Relaxed surfaces of Pd4Sb (C2/m)

Miller indices refer to the conventional cell with roughly a = 9.7 Å, b = 5.7 Å, c = 12.2 Å, beta = 105.1°. A slab's termination, or an adsorbate's site, needn't be the most stable one. Unless it was free, the lattice is the bulk crystal's, which may come from another functional.

A (001) slab (16 Pd and 4 Sb atoms), relaxed in RPBE:
20
Lattice="5.701 0 0 2.7868 4.9734 0 0 0 24.203" pbc="T T F"
Pd 2.868 1.68 7.429
Pd 5.708 1.681 7.416
Pd 4.257 4.158 7.416
Sb 7.107 4.165 7.428
Pd 0.029 0.017 9.753
Pd 2.901 0.012 9.758
Pd 1.429 2.524 9.758
Sb 4.28 2.508 9.783
Pd 2.853 1.672 12.101
Pd 5.703 1.672 12.101
Pd 4.246 4.158 12.101
Pd 7.097 4.158 12.101
Sb 1.425 0.835 14.42
Pd 4.277 0.819 14.445
Pd 2.805 3.331 14.445
Pd 5.677 3.326 14.45
Pd 2.838 1.663 16.774
Pd 5.698 1.662 16.787
Pd 4.235 4.159 16.787
Sb 7.086 4.152 16.775

A (001) slab with H added as an adsorbate (1 H, 16 Pd and 4 Sb atoms), relaxed in RPBE with the first 12 atoms held:
21
Lattice="5.701 0 0 2.7868 4.9734 0 0 0 24.203" pbc="T T F"
Pd 2.868 1.68 6.179
Pd 5.708 1.681 6.166
Pd 4.257 4.158 6.166
Sb 7.107 4.165 6.178
Pd 0.029 0.017 8.503
Pd 2.901 0.012 8.508
Pd 1.429 2.524 8.508
Sb 4.28 2.508 8.533
Pd 2.853 1.672 10.851
Pd 5.703 1.672 10.851
Pd 4.246 4.158 10.851
Pd 7.097 4.158 10.851
Sb 1.418 0.845 13.139
Pd 4.211 0.833 13.213
Pd 5.692 3.268 13.215
Pd 2.845 3.376 13.207
Sb 7.082 4.147 15.476
Pd 5.654 1.598 15.619
Pd 2.788 1.737 15.599
Pd 4.305 4.175 15.607
H 1.421 0.843 16.465

A (001) slab with H added as an adsorbate (1 H, 16 Pd and 4 Sb atoms), relaxed in RPBE with the first 12 atoms held:
21
Lattice="5.701 0 0 2.7868 4.9734 0 0 0 24.203" pbc="T T F"
Pd 2.868 1.68 6.179
Pd 5.708 1.681 6.166
Pd 4.257 4.158 6.166
Sb 7.107 4.165 6.178
Pd 0.029 0.017 8.503
Pd 2.901 0.012 8.508
Pd 1.429 2.524 8.508
Sb 4.28 2.508 8.533
Pd 2.853 1.672 10.851
Pd 5.703 1.672 10.851
Pd 4.246 4.158 10.851
Pd 7.097 4.158 10.851
Sb 1.425 0.831 13.159
Pd 4.294 0.821 13.203
Pd 2.797 3.315 13.206
Pd 5.667 3.341 13.21
Sb 7.086 4.154 15.527
Pd 2.823 1.629 15.594
Pd 5.726 1.663 15.614
Pd 4.215 4.175 15.616
H 4.26 2.49 16.247

A (001) slab with S added as an adsorbate (16 Pd, 1 S and 4 Sb atoms), relaxed in RPBE with the first 12 atoms held:
21
Lattice="5.701 0 0 2.7868 4.9734 0 0 0 24.203" pbc="T T F"
Pd 2.868 1.68 6.179
Pd 5.708 1.681 6.166
Pd 4.257 4.158 6.166
Sb 7.107 4.165 6.178
Pd 0.029 0.017 8.503
Pd 2.901 0.012 8.508
Pd 1.429 2.524 8.508
Sb 4.28 2.508 8.533
Pd 2.853 1.672 10.851
Pd 5.703 1.672 10.851
Pd 4.246 4.158 10.851
Pd 7.097 4.158 10.851
Sb 1.426 0.83 13.107
Pd 4.341 0.851 13.228
Pd 2.797 3.251 13.238
Pd 5.614 3.372 13.235
Sb 7.089 4.141 15.418
Pd 2.969 1.469 15.704
Pd 5.8 1.813 15.692
Pd 4.047 4.1 15.742
S 1.433 0.827 17.352

A (001) slab with S added as an adsorbate (16 Pd, 1 S and 4 Sb atoms), relaxed in RPBE with the first 12 atoms held:
21
Lattice="5.701 0 0 2.7868 4.9734 0 0 0 24.203" pbc="T T F"
Pd 2.868 1.68 6.179
Pd 5.708 1.681 6.166
Pd 4.257 4.158 6.166
Sb 7.107 4.165 6.178
Pd 0.029 0.017 8.503
Pd 2.901 0.012 8.508
Pd 1.429 2.524 8.508
Sb 4.28 2.508 8.533
Pd 2.853 1.672 10.851
Pd 5.703 1.672 10.851
Pd 4.246 4.158 10.851
Pd 7.097 4.158 10.851
Sb 1.419 0.831 13.107
Pd 4.286 0.831 13.216
Pd 2.811 3.317 13.216
Pd 5.661 3.327 13.224
Sb 7.076 4.148 15.468
Pd 2.807 1.632 15.569
Pd 5.703 1.655 15.616
Pd 4.208 4.167 15.615
S 4.219 2.473 17.224
